Relaxed surfaces of Nb2O5 (P41212)

Miller indices refer to the conventional cell with roughly a = 3.9 Å, c = 25.5 Å. A slab's termination, or an adsorbate's site, needn't be the most stable one. Unless it was free, the lattice is the bulk crystal's, which may come from another functional.

A (101) slab (32 Nb and 80 O atoms), relaxed in r2SCAN with the first 44 atoms held:
112
Lattice="7.8017 0 0 0 25.9982 0 0 0 22.9997" pbc="T T F"
Nb 0.989 16.716 8.737
Nb 4.89 16.716 8.737
O 2.952 5.626 8.779
O 6.853 5.626 8.779
O 0.949 18.617 8.831
O 4.849 18.617 8.831
O 1.033 7.503 9.118
Nb 3.144 7.491 9.103
O 4.934 7.503 9.118
Nb 7.045 7.491 9.103
Nb 0.756 20.495 9.075
O 2.868 20.511 9.064
Nb 4.657 20.495 9.075
O 6.769 20.511 9.064
O 2.895 9.624 9.429
O 6.796 9.624 9.429
O 1.006 22.628 9.396
O 4.906 22.628 9.396
O 2.953 13.869 9.998
O 6.854 13.869 9.998
O 0.948 0.853 10.113
O 4.849 0.853 10.113
O 2.898 3.452 10.39
O 6.799 3.452 10.39
O 1.002 16.433 10.504
O 4.903 16.433 10.504
O 2.956 7.674 11.106
O 6.857 7.674 11.106
O 0.945 20.679 11.073
O 4.846 20.679 11.073
O 0.917 9.792 11.438
Nb 2.707 9.808 11.427
O 4.818 9.792 11.438
Nb 6.608 9.808 11.427
Nb 1.194 22.812 11.399
O 2.984 22.799 11.384
Nb 5.095 22.812 11.399
O 6.884 22.799 11.384
O 2.899 11.686 11.671
O 6.8 11.686 11.671
O 1.002 24.677 11.724
O 4.903 24.677 11.724
Nb 2.94 13.587 11.765
Nb 6.841 13.587 11.765
O 2.951 14.343 5.993
O 6.852 14.343 5.994
O 2.89 4.132 6.399
O 6.79 4.132 6.4
O 1.023 10.333 7.178
O 4.924 10.333 7.179
O 2.873 23.36 7.161
O 6.774 23.36 7.161
O 0.889 21.356 7.314
O 4.79 21.356 7.314
O 3.017 8.345 7.353
O 6.918 8.345 7.353
Nb 2.786 10.241 7.626
Nb 6.687 10.241 7.626
Nb 1.103 23.245 7.618
Nb 5.004 23.245 7.618
Nb 2.958 14.126 7.676
Nb 6.859 14.126 7.676
O 3.001 12.196 7.757
O 6.902 12.196 7.757
O 0.906 25.235 7.782
O 4.807 25.235 7.782
O 2.888 1.523 8.032
O 6.788 1.523 8.032
O 1 14.731 8.02
O 4.901 14.731 8.02
Nb 2.894 3.81 8.061
Nb 6.794 3.81 8.061
O 0.941 3.171 8.236
O 4.842 3.171 8.237
O 2.943 16.422 8.255
O 6.844 16.422 8.255
Nb 0.936 1.055 8.4
Nb 4.837 1.055 8.4
Nb 2.887 3.249 12.102
Nb 6.787 3.249 12.102
O 0.992 13.881 12.247
O 4.893 13.881 12.247
O 2.892 1.134 12.265
O 6.792 1.134 12.266
Nb 0.943 0.495 12.441
Nb 4.844 0.495 12.441
O 0.937 2.782 12.47
O 4.838 2.782 12.471
O 2.951 15.571 12.482
O 6.851 15.572 12.482
O 2.856 5.068 12.72
O 6.757 5.068 12.721
O 1.051 18.107 12.746
O 4.951 18.107 12.746
Nb 1.008 16.177 12.827
Nb 4.909 16.177 12.827
Nb 3.053 7.058 12.885
Nb 6.954 7.057 12.884
Nb 0.836 20.062 12.876
Nb 4.737 20.062 12.876
O 1.066 21.958 13.149
O 4.967 21.958 13.149
O 2.839 8.947 13.188
O 6.74 8.947 13.188
O 0.922 6.943 13.341
O 4.823 6.943 13.341
O 2.974 19.97 13.324
O 6.875 19.97 13.324
O 0.939 0.173 14.102
O 4.839 0.173 14.102
O 1 15.96 14.509
O 4.9 15.96 14.509

A (101) slab with NH3 added as an adsorbate (3 H, 1 N, 32 Nb and 80 O atoms), relaxed in r2SCAN with the first 34 atoms held:
116
Lattice="7.8017 0 0 0 25.9982 0 0 0 22.9997" pbc="T T F"
O 2.951 14.343 5.992
O 6.852 14.343 5.992
O 2.89 4.132 6.398
O 6.79 4.132 6.398
O 1.023 10.333 7.177
O 4.924 10.333 7.177
O 2.873 23.36 7.16
O 6.774 23.36 7.16
O 0.889 21.356 7.313
O 4.79 21.356 7.313
O 3.017 8.345 7.352
O 6.918 8.345 7.352
Nb 2.786 10.241 7.625
Nb 6.687 10.241 7.625
Nb 1.103 23.245 7.616
Nb 5.004 23.245 7.616
Nb 2.958 14.126 7.674
Nb 6.859 14.126 7.675
O 3.001 12.196 7.755
O 6.902 12.196 7.756
O 0.906 25.235 7.781
O 4.807 25.235 7.781
O 2.888 1.523 8.03
O 6.788 1.523 8.03
O 1 14.731 8.019
O 4.901 14.731 8.019
Nb 2.894 3.81 8.06
Nb 6.794 3.81 8.06
O 0.941 3.171 8.235
O 4.842 3.171 8.235
O 2.943 16.422 8.254
O 6.844 16.422 8.254
Nb 0.936 1.055 8.399
Nb 4.837 1.055 8.399
O 4.836 18.515 8.368
O 0.966 18.574 8.645
O 2.988 5.635 8.681
O 6.889 5.635 8.682
Nb 4.9 16.634 8.746
Nb 1 16.678 8.777
Nb 4.689 20.325 8.846
Nb 3.153 7.465 8.993
Nb 7.054 7.465 8.992
O 6.774 20.434 9.006
Nb 0.78 20.466 9.013
O 2.9 20.435 9.13
O 1.058 7.543 9.205
O 4.959 7.543 9.204
O 1.009 22.76 9.406
O 4.934 22.807 9.413
O 2.864 9.774 9.455
O 6.764 9.773 9.454
O 2.922 13.918 9.998
O 6.818 13.915 9.999
O 0.931 0.882 10.128
O 4.833 0.876 10.127
O 2.86 3.517 10.354
O 6.768 3.514 10.353
O 0.986 16.406 10.496
O 4.887 16.481 10.48
O 5.04 20.436 10.851
O 0.877 20.699 11.033
O 2.981 7.631 11.078
O 6.881 7.632 11.078
O 2.955 22.879 11.293
O 6.842 22.943 11.344
O 0.901 9.913 11.391
O 4.802 9.914 11.391
Nb 5.019 23.03 11.495
Nb 2.71 9.948 11.565
Nb 6.611 9.942 11.566
Nb 1.13 22.892 11.551
Nb 2.914 13.72 11.716
Nb 6.817 13.711 11.718
O 2.865 11.819 11.965
O 6.769 11.814 11.97
O 0.993 24.76 11.981
O 4.871 24.811 12.017
Nb 2.85 3.321 12.071
Nb 6.771 3.318 12.07
O 0.958 14.023 12.192
O 4.858 14.022 12.176
O 2.867 1.24 12.307
O 6.771 1.237 12.305
O 0.912 2.885 12.435
O 4.813 2.884 12.439
Nb 0.92 0.604 12.518
O 6.816 15.632 12.501
O 2.906 15.651 12.486
Nb 4.818 0.682 12.556
Nb 4.86 20.012 12.591
O 2.841 5.105 12.739
O 6.743 5.104 12.736
O 0.909 18.111 12.711
Nb 3.045 7.073 12.82
Nb 6.945 7.07 12.82
Nb 0.956 16.188 12.843
O 4.932 18.065 12.756
O 3.014 19.904 12.843
Nb 4.865 16.17 12.87
Nb 1.121 20.007 12.938
O 4.862 21.928 13.023
O 2.814 9.008 13.196
O 6.713 9.005 13.197
O 1.046 21.997 13.182
O 0.92 6.993 13.283
O 4.821 6.993 13.283
O 6.721 19.991 13.354
O 0.915 0.439 14.204
O 4.818 0.503 14.24
H 6.884 19.896 14.307
O 0.975 16.026 14.536
O 4.85 15.932 14.551
N 1.093 19.935 14.941
H 1.246 19.081 15.466
H 1.145 20.749 15.54

A (101) slab with NH3 added as an adsorbate (3 H, 1 N, 32 Nb and 80 O atoms), relaxed in r2SCAN with the first 34 atoms held:
116
Lattice="7.8017 0 0 0 25.9982 0 0 0 22.9997" pbc="T T F"
O 2.951 14.343 5.992
O 6.852 14.343 5.992
O 2.89 4.132 6.398
O 6.79 4.132 6.398
O 1.023 10.333 7.177
O 4.924 10.333 7.177
O 2.873 23.36 7.16
O 6.774 23.36 7.16
O 0.889 21.356 7.313
O 4.79 21.356 7.313
O 3.017 8.345 7.352
O 6.918 8.345 7.352
Nb 2.786 10.241 7.625
Nb 6.687 10.241 7.625
Nb 1.103 23.245 7.616
Nb 5.004 23.245 7.616
Nb 2.958 14.126 7.674
Nb 6.859 14.126 7.675
O 3.001 12.196 7.755
O 6.902 12.196 7.756
O 0.906 25.235 7.781
O 4.807 25.235 7.781
O 2.888 1.523 8.03
O 6.788 1.523 8.03
O 1 14.731 8.019
O 4.901 14.731 8.019
Nb 2.894 3.81 8.06
Nb 6.794 3.81 8.06
O 0.941 3.171 8.235
O 4.842 3.171 8.235
O 2.943 16.422 8.254
O 6.844 16.422 8.254
Nb 0.936 1.055 8.399
Nb 4.837 1.055 8.399
O 4.844 18.544 8.485
O 0.937 18.568 8.589
O 2.991 5.634 8.682
O 6.892 5.635 8.682
Nb 4.904 16.649 8.758
Nb 1.002 16.668 8.763
Nb 4.67 20.386 8.899
Nb 3.158 7.465 8.992
Nb 7.058 7.465 8.992
Nb 0.769 20.442 8.967
O 2.865 20.438 9.072
O 6.759 20.454 9.085
O 1.062 7.544 9.202
O 4.963 7.544 9.202
O 1.036 22.767 9.404
O 4.934 22.785 9.405
O 2.871 9.774 9.455
O 6.771 9.774 9.455
O 2.941 13.92 10.002
O 6.842 13.921 10.004
O 0.933 0.878 10.127
O 4.835 0.875 10.127
O 2.871 3.511 10.354
O 6.775 3.511 10.354
O 0.995 16.408 10.482
O 4.899 16.445 10.485
O 4.829 20.581 10.926
O 0.935 20.663 11
O 2.988 7.627 11.076
O 6.888 7.628 11.076
O 2.988 22.886 11.324
O 6.884 22.9 11.315
O 0.914 9.916 11.391
O 4.815 9.919 11.392
Nb 5.07 22.964 11.531
Nb 2.724 9.952 11.566
Nb 6.625 9.951 11.567
Nb 1.171 22.918 11.553
Nb 2.944 13.725 11.722
Nb 6.846 13.723 11.724
O 2.882 11.821 11.972
O 6.788 11.82 11.973
O 1.015 24.764 11.988
O 4.923 24.779 12.004
Nb 2.87 3.313 12.071
Nb 6.778 3.313 12.071
O 0.989 14.033 12.201
O 4.889 14.028 12.185
O 2.882 1.228 12.302
O 6.783 1.229 12.304
O 0.926 2.874 12.437
O 4.826 2.874 12.437
Nb 0.932 0.618 12.523
Nb 4.832 0.643 12.537
O 6.849 15.647 12.5
O 2.94 15.653 12.489
O 1.015 18.114 12.631
O 2.854 5.099 12.737
O 6.755 5.099 12.737
O 4.936 18.088 12.73
Nb 4.731 20.034 12.681
Nb 3.053 7.069 12.817
Nb 6.954 7.069 12.817
Nb 0.999 16.215 12.829
Nb 0.795 20.033 12.813
Nb 4.9 16.195 12.861
O 2.974 19.969 13.129
O 4.962 21.959 13.114
O 2.826 9.006 13.193
O 6.726 9.005 13.194
O 6.802 19.967 13.155
O 1.053 21.988 13.169
O 0.93 6.991 13.28
O 4.831 6.991 13.28
O 0.928 0.446 14.21
O 4.826 0.468 14.222
O 4.886 15.975 14.547
O 1.007 16.127 14.533
N 1.045 19.792 15.108
H 1.237 18.819 15.336
H 1.825 20.354 15.428
H 0.214 20.075 15.615

A (101) slab (32 Nb and 80 O atoms), relaxed in r2SCAN with the first 34 atoms held:
112
Lattice="7.8017 0 0 0 25.9982 0 0 0 22.9997" pbc="T T F"
O 2.951 14.343 5.992
O 6.852 14.343 5.992
O 2.89 4.132 6.398
O 6.79 4.132 6.398
O 1.023 10.333 7.177
O 4.924 10.333 7.177
O 2.873 23.36 7.16
O 6.774 23.36 7.16
O 0.889 21.356 7.313
O 4.79 21.356 7.313
O 3.017 8.345 7.352
O 6.918 8.345 7.352
Nb 2.786 10.241 7.625
Nb 6.687 10.241 7.625
Nb 1.103 23.245 7.616
Nb 5.004 23.245 7.616
Nb 2.958 14.126 7.674
Nb 6.859 14.126 7.675
O 3.001 12.196 7.755
O 6.902 12.196 7.756
O 0.906 25.235 7.781
O 4.807 25.235 7.781
O 2.888 1.523 8.03
O 6.788 1.523 8.03
O 1 14.731 8.019
O 4.901 14.731 8.019
Nb 2.894 3.81 8.06
Nb 6.794 3.81 8.06
O 0.941 3.171 8.235
O 4.842 3.171 8.235
O 2.943 16.422 8.254
O 6.844 16.422 8.254
Nb 0.936 1.055 8.399
Nb 4.837 1.055 8.399
O 0.934 18.556 8.495
O 4.835 18.556 8.493
O 2.991 5.634 8.681
O 6.892 5.634 8.681
Nb 1.005 16.656 8.757
Nb 4.905 16.655 8.757
Nb 0.762 20.398 8.916
Nb 4.663 20.397 8.916
Nb 3.158 7.465 8.992
Nb 7.059 7.465 8.992
O 2.856 20.447 9.08
O 6.757 20.447 9.08
O 1.063 7.542 9.2
O 4.964 7.542 9.2
O 1.039 22.767 9.405
O 4.94 22.768 9.406
O 2.872 9.776 9.454
O 6.773 9.776 9.454
O 2.945 13.935 9.995
O 6.848 13.935 9.995
O 0.934 0.876 10.127
O 4.835 0.876 10.127
O 2.876 3.515 10.355
O 6.778 3.515 10.355
O 0.999 16.46 10.483
O 4.9 16.463 10.483
O 4.822 20.549 10.961
O 0.921 20.551 10.961
O 2.99 7.631 11.075
O 6.891 7.631 11.075
O 2.997 22.893 11.305
O 6.898 22.892 11.306
O 0.917 9.922 11.387
O 4.818 9.922 11.387
Nb 1.177 22.967 11.538
Nb 5.078 22.968 11.537
Nb 2.727 9.964 11.564
Nb 6.628 9.964 11.564
Nb 2.951 13.738 11.716
Nb 6.852 13.738 11.716
O 2.889 11.83 11.963
O 6.789 11.83 11.963
O 1.036 24.783 12
O 4.939 24.784 12
Nb 2.878 3.327 12.073
Nb 6.78 3.327 12.073
O 0.994 14.037 12.176
O 4.895 14.038 12.175
O 2.889 1.238 12.307
O 6.789 1.238 12.307
O 0.932 2.881 12.439
O 4.833 2.881 12.438
Nb 0.94 0.65 12.538
Nb 4.841 0.65 12.539
O 2.95 15.66 12.486
O 6.851 15.66 12.485
O 2.858 5.107 12.736
O 6.759 5.107 12.736
Nb 0.835 20.041 12.732
Nb 4.736 20.04 12.732
Nb 3.056 7.084 12.818
Nb 6.957 7.084 12.818
O 1.047 18.108 12.768
O 4.948 18.108 12.767
Nb 1.005 16.201 12.87
Nb 4.906 16.201 12.87
O 1.076 21.977 13.12
O 4.976 21.977 13.118
O 2.83 9.015 13.191
O 6.731 9.015 13.191
O 2.962 19.993 13.172
O 6.863 19.994 13.172
O 0.934 6.999 13.277
O 4.835 6.999 13.277
O 0.933 0.473 14.221
O 4.833 0.474 14.222
O 0.998 15.946 14.546
O 4.9 15.948 14.546
